Relaxed point defects in La2MgGeO6 (R-3)

Each is one defect in a periodic cell, named by the atoms that it adds and removes. Nearby atoms may have rearranged, and its site needn't be the most stable one. Unless it was free, the lattice is the bulk crystal's, which may come from another functional.

One interstitial Ru atom (Ge7La14Mg7O42Ru, charge +2, atomic moments summing to 1.9 μB), loosely relaxed in r2SCAN:
71
Lattice="2.7602 7.9681 -4.4445 8.2807 1.5936 4.4445 5.5205 -6.3745 -4.4445" pbc="T T T"
O 5.751 1.604 -5.689
O 11.255 1.656 -5.74
O 9.557 -0.463 -5.64
La 8.294 1.603 -5.559
O 6.781 4.314 -5.592
O 6.618 -0.914 -5.412
O 9.396 3.83 -5.44
Mg 11.022 3.184 -4.463
Mg 8.313 -1.591 -4.405
Mg 5.579 3.142 -4.44
La 3.225 5.076 -3.693
O 9.899 -2.33 -3.507
O 7.191 2.473 -3.476
O 4.427 7.25 -3.487
O 12.645 2.53 -3.447
La 8.28 4.759 -3.356
La 8.29 -4.797 -3.334
O 7.003 -2.741 -3.279
O 4.298 -2.225 -3.331
La 5.566 -0.008 -3.303
La 11.016 -0.035 -3.335
O 4.299 2.046 -3.268
O 9.82 2.037 -3.265
O 15.306 2.046 -3.277
O 7.084 6.854 -3.256
O 5.262 -4.815 -3.17
O 8.087 -0.043 -3.179
O 13.563 -0.01 -3.17
O 5.506 4.737 -3.168
La 13.692 4.742 -3.247
O 10.822 4.76 -3.216
Ge 10.973 -3.216 -2.254
Ge 11.027 6.382 -2.288
Ge 5.538 -3.191 -2.168
Ge 2.811 1.526 -2.217
Ge 8.283 1.597 -2.229
Ge 13.754 1.664 -2.239
Ru 1.383 3.985 -2.225
Ge 5.591 6.406 -2.202
O 11.057 -1.546 -1.287
O 3.003 3.197 -1.28
O 8.478 3.235 -1.276
O 11.302 8.007 -1.287
O 9.479 -3.663 -1.2
La 2.87 -1.552 -1.207
O 5.742 -1.57 -1.239
O 1.257 1.147 -1.181
O 12.268 1.145 -1.184
O 6.745 1.155 -1.192
La 11 3.2 -1.153
O 9.563 5.935 -1.176
La 8.285 -1.567 -1.098
La 5.548 3.226 -1.121
O 12.267 5.418 -1.124
La 8.273 7.987 -1.124
O 12.136 -4.059 -0.969
O 3.919 0.657 -1.011
O 9.375 0.72 -0.981
O 6.667 5.523 -0.949
La 13.335 -1.883 -0.765
Mg 5.543 0.007 0.006
Mg 10.985 0.049 -0.015
Mg 8.253 4.783 -0.049
O 7.168 -0.64 0.984
O 9.951 4.108 0.956
O 9.784 -1.124 1.137
La 8.271 1.586 1.104
O 10.812 1.588 1.231
O 7.009 3.654 1.185
O 5.309 1.536 1.283
Mg 8.282 1.596 4.438

One interstitial Ru atom (Ge7La14Mg7O42Ru, charge +4), loosely relaxed in r2SCAN:
71
Lattice="2.7602 7.9681 -4.4445 8.2807 1.5936 4.4445 5.5205 -6.3745 -4.4445" pbc="T T T"
O 5.951 1.579 -5.749
O 11.282 1.709 -5.719
O 9.655 -0.484 -5.573
O 6.496 -1.127 -5.521
La 8.391 1.645 -5.535
O 9.489 3.949 -5.478
O 6.868 4.35 -5.514
Mg 8.232 -1.61 -4.509
Mg 5.635 3.093 -4.512
Mg 11.045 3.226 -4.394
La 3.593 5.091 -3.747
O 9.756 -2.467 -3.5
O 4.09 2.164 -3.467
O 6.945 -2.759 -3.372
O 4.259 -2.314 -3.371
La 10.887 -0.079 -3.358
La 5.542 0.042 -3.356
O 9.727 2.047 -3.379
O 7.053 2.325 -3.406
O 12.683 2.578 -3.399
La 8.231 4.765 -3.404
O 6.963 6.893 -3.42
O 4.394 7.252 -3.389
La 8.318 -4.791 -3.265
O 15.26 1.576 -3.261
La 13.776 4.812 -3.332
O 8.071 -0.091 -3.195
O 5.247 -4.864 -3.146
O 5.669 4.661 -3.064
O 13.291 -0.063 -3.045
O 10.691 4.745 -3.015
Ge 11.161 6.4 -2.324
Ge 5.532 -3.188 -2.21
Ge 10.982 -3.241 -2.227
Ge 2.737 1.598 -2.238
Ge 8.28 1.583 -2.236
Ge 5.65 6.456 -2.161
Ge 13.648 1.659 -2.142
O 2.716 3.47 -1.659
O 11.193 -1.551 -1.365
O 8.426 3.271 -1.357
O 5.711 -1.481 -1.329
O 12.426 5.481 -1.261
O 11.428 7.996 -1.316
La 8.247 -1.582 -1.184
La 3.008 -1.436 -1.214
O 9.556 -3.599 -1.05
O 9.473 0.778 -1.068
O 4.071 0.976 -1.093
La 5.556 3.135 -1.104
La 10.912 3.263 -1.069
La 8.27 7.937 -1.06
O 12.252 -4.074 -0.991
O 6.878 1.094 -1.021
O 12.26 1.313 -1.001
O 6.828 5.687 -0.998
La 13.573 -1.803 -0.882
O 1.443 1.159 -0.944
O 9.706 5.836 -0.431
Mg 11.012 0.044 -0.05
Mg 0.075 0.012 -0.019
Mg 5.553 0.024 0.05
Mg 8.087 4.646 -0.013
O 9.648 -1.115 0.889
O 6.859 3.53 1.027
La 8.246 1.522 1.091
O 9.552 3.904 1.206
O 6.953 -0.792 1.31
O 10.802 1.568 1.322
O 5.275 1.46 1.413
Ru 9.664 5.884 1.594

One interstitial Ru atom (Ge7La14Mg7O42Ru), loosely relaxed in r2SCAN:
71
Lattice="2.7602 7.9681 -4.4445 8.2807 1.5936 4.4445 5.5205 -6.3745 -4.4445" pbc="T T T"
O 5.715 1.693 -5.758
O 11.288 1.65 -5.735
O 9.576 -0.457 -5.599
La 8.25 1.581 -5.579
O 6.799 4.334 -5.556
O 9.401 3.818 -5.455
O 6.653 -0.712 -5.404
Mg 8.276 -1.605 -4.458
Mg 11.017 3.189 -4.467
Mg 5.553 3.157 -4.444
La 3.111 5.03 -3.622
O 9.884 -2.322 -3.495
O 7.171 2.425 -3.501
La 8.293 -4.796 -3.366
La 11.02 -0.032 -3.35
O 12.621 2.569 -3.435
La 8.268 4.747 -3.358
O 4.407 7.252 -3.438
O 7.002 -2.743 -3.294
O 4.308 -2.248 -3.322
La 5.556 -0.022 -3.304
O 4.297 2.014 -3.306
O 9.81 2.037 -3.276
O 15.274 2.122 -3.33
La 13.74 4.748 -3.288
O 7.069 6.833 -3.278
O 5.27 -4.819 -3.16
O 13.506 0.088 -3.223
O 10.78 4.768 -3.218
O 8.121 -0.072 -3.13
O 5.48 4.717 -3.144
Ge 10.981 -3.202 -2.257
Ge 11.027 6.384 -2.278
Ge 5.537 -3.194 -2.176
Ge 2.803 1.515 -2.223
Ge 8.282 1.596 -2.23
Ge 13.762 1.675 -2.233
Ge 5.584 6.394 -2.199
O 11.084 -1.526 -1.311
O 8.446 3.265 -1.328
O 11.295 8.012 -1.297
O 9.496 -3.641 -1.177
La 2.825 -1.56 -1.163
O 5.783 -1.577 -1.238
O 6.755 1.156 -1.18
O 3.059 3.101 -1.23
O 9.561 5.935 -1.162
La 8.295 -1.554 -1.102
O 1.29 1.068 -1.127
O 12.27 1.177 -1.145
La 5.545 3.221 -1.106
La 11.013 3.216 -1.149
O 12.256 5.439 -1.134
La 8.271 7.99 -1.088
O 12.156 -4.06 -1.016
O 3.941 0.62 -1.02
O 9.394 0.77 -0.955
O 6.681 5.512 -0.962
La 13.452 -1.84 -0.837
Mg 5.548 0.002 0.011
Mg 11.011 0.035 -0.011
Mg 8.289 4.796 0.003
O 9.913 3.902 0.948
O 7.164 -0.628 0.999
O 9.764 -1.143 1.099
La 8.311 1.612 1.123
O 6.989 3.648 1.144
O 5.277 1.541 1.28
O 10.849 1.496 1.303
Ru 9.663 5.578 2.217
Mg 8.282 1.596 4.439

One interstitial Ru atom (Ge7La14Mg7O42Ru, charge +1, atomic moments summing to 1 μB), loosely relaxed in r2SCAN:
71
Lattice="2.7602 7.9681 -4.4445 8.2807 1.5936 4.4445 5.5205 -6.3745 -4.4445" pbc="T T T"
O 5.729 1.657 -5.734
O 11.278 1.661 -5.749
O 9.574 -0.451 -5.603
La 8.271 1.593 -5.571
O 6.798 4.333 -5.56
O 9.407 3.834 -5.456
O 6.674 -0.79 -5.413
Mg 11.02 3.184 -4.464
Mg 8.305 -1.584 -4.41
Mg 5.561 3.153 -4.444
La 3.154 5.05 -3.646
O 9.887 -2.337 -3.498
O 7.168 2.43 -3.493
O 4.408 7.248 -3.454
O 12.629 2.523 -3.443
La 8.273 4.75 -3.366
La 8.289 -4.794 -3.349
O 6.994 -2.741 -3.302
O 4.299 -2.243 -3.326
La 5.557 -0.017 -3.308
La 11.025 -0.031 -3.345
O 4.274 2.034 -3.299
O 9.807 2.03 -3.285
O 15.281 2.09 -3.318
La 13.718 4.74 -3.277
O 7.066 6.836 -3.286
O 5.261 -4.818 -3.162
O 13.545 0.012 -3.19
O 10.798 4.754 -3.205
O 8.105 -0.067 -3.13
O 5.485 4.722 -3.147
Ge 10.979 -3.21 -2.254
Ge 11.03 6.379 -2.278
Ge 5.535 -3.189 -2.178
Ge 2.796 1.522 -2.22
Ge 8.282 1.596 -2.229
Ge 13.769 1.669 -2.235
Ge 5.586 6.402 -2.202
O 11.08 -1.53 -1.309
O 3.019 3.179 -1.265
O 8.459 3.258 -1.326
O 11.302 8.009 -1.294
O 9.498 -3.645 -1.17
O 5.766 -1.563 -1.25
La 2.844 -1.548 -1.179
O 6.757 1.162 -1.171
O 12.291 1.157 -1.156
O 9.571 5.933 -1.153
La 8.292 -1.558 -1.087
O 1.283 1.101 -1.138
La 5.539 3.223 -1.112
La 11.01 3.209 -1.148
O 12.266 5.434 -1.129
La 8.275 7.984 -1.107
O 12.156 -4.056 -1.001
O 3.936 0.667 -1.013
O 9.396 0.763 -0.964
O 6.678 5.529 -0.958
La 13.41 -1.858 -0.81
Mg 5.545 0.008 0.009
Mg 11.002 0.039 -0.012
Mg 8.26 4.775 -0.045
O 7.157 -0.643 1
O 9.891 3.98 0.957
O 9.767 -1.142 1.105
La 8.294 1.596 1.116
O 6.991 3.641 1.147
O 5.286 1.531 1.294
O 10.837 1.535 1.278
Ru 9.662 5.579 2.216
Mg 8.282 1.596 4.439

One interstitial Ru atom (Ge7La14Mg7O42Ru, charge +3, atomic moments summing to 2.8 μB), loosely relaxed in r2SCAN:
71
Lattice="2.7602 7.9681 -4.4445 8.2807 1.5936 4.4445 5.5205 -6.3745 -4.4445" pbc="T T T"
O 11.238 1.668 -5.752
O 5.749 1.597 -5.677
O 9.559 -0.455 -5.637
La 8.307 1.618 -5.553
O 6.786 4.316 -5.587
O 6.648 -0.94 -5.429
O 9.405 3.849 -5.443
Mg 11.023 3.182 -4.463
Mg 8.321 -1.576 -4.383
Mg 5.583 3.142 -4.436
La 3.264 5.101 -3.72
O 9.892 -2.357 -3.519
O 7.184 2.465 -3.473
O 12.646 2.482 -3.458
O 4.429 7.247 -3.497
La 8.286 4.766 -3.368
La 8.293 -4.798 -3.315
O 6.993 -2.74 -3.292
O 4.291 -2.227 -3.335
La 5.572 0 -3.293
La 11.007 -0.03 -3.343
O 9.818 2.041 -3.268
O 15.301 2.021 -3.272
O 4.275 2.067 -3.261
O 7.079 6.856 -3.263
O 5.257 -4.82 -3.164
O 8.093 -0.043 -3.174
O 5.515 4.737 -3.156
O 10.839 4.744 -3.202
La 13.666 4.736 -3.237
O 13.616 -0.082 -3.131
Ge 10.969 -3.222 -2.258
Ge 11.027 6.375 -2.288
Ge 5.538 -3.185 -2.168
Ge 2.807 1.514 -2.224
Ge 8.282 1.596 -2.229
Ge 13.758 1.677 -2.231
Ge 5.595 6.413 -2.197
O 5.726 -1.553 -1.253
O 11.049 -1.545 -1.299
O 8.471 3.235 -1.282
O 2.949 3.273 -1.324
O 11.307 8.011 -1.291
O 9.486 -3.666 -1.193
La 2.896 -1.545 -1.218
O 12.29 1.124 -1.193
O 1.263 1.171 -1.183
O 6.746 1.152 -1.189
La 10.993 3.193 -1.162
O 9.572 5.931 -1.164
La 8.28 -1.573 -1.086
La 5.558 3.224 -1.112
O 12.274 5.419 -1.12
La 8.27 7.986 -1.141
O 12.135 -4.056 -0.958
O 3.919 0.708 -0.998
O 9.381 0.728 -0.985
O 6.672 5.548 -0.936
La 13.298 -1.91 -0.736
Mg 8.243 4.768 -0.074
Mg 5.541 0.01 0.008
Mg 10.98 0.049 -0.019
O 7.16 -0.658 0.987
O 9.917 4.13 0.973
O 9.779 -1.126 1.132
La 8.257 1.571 1.097
O 10.815 1.594 1.221
O 7.006 3.646 1.182
O 5.326 1.523 1.297
Ru 9.662 5.579 2.216
Mg 8.282 1.595 4.439
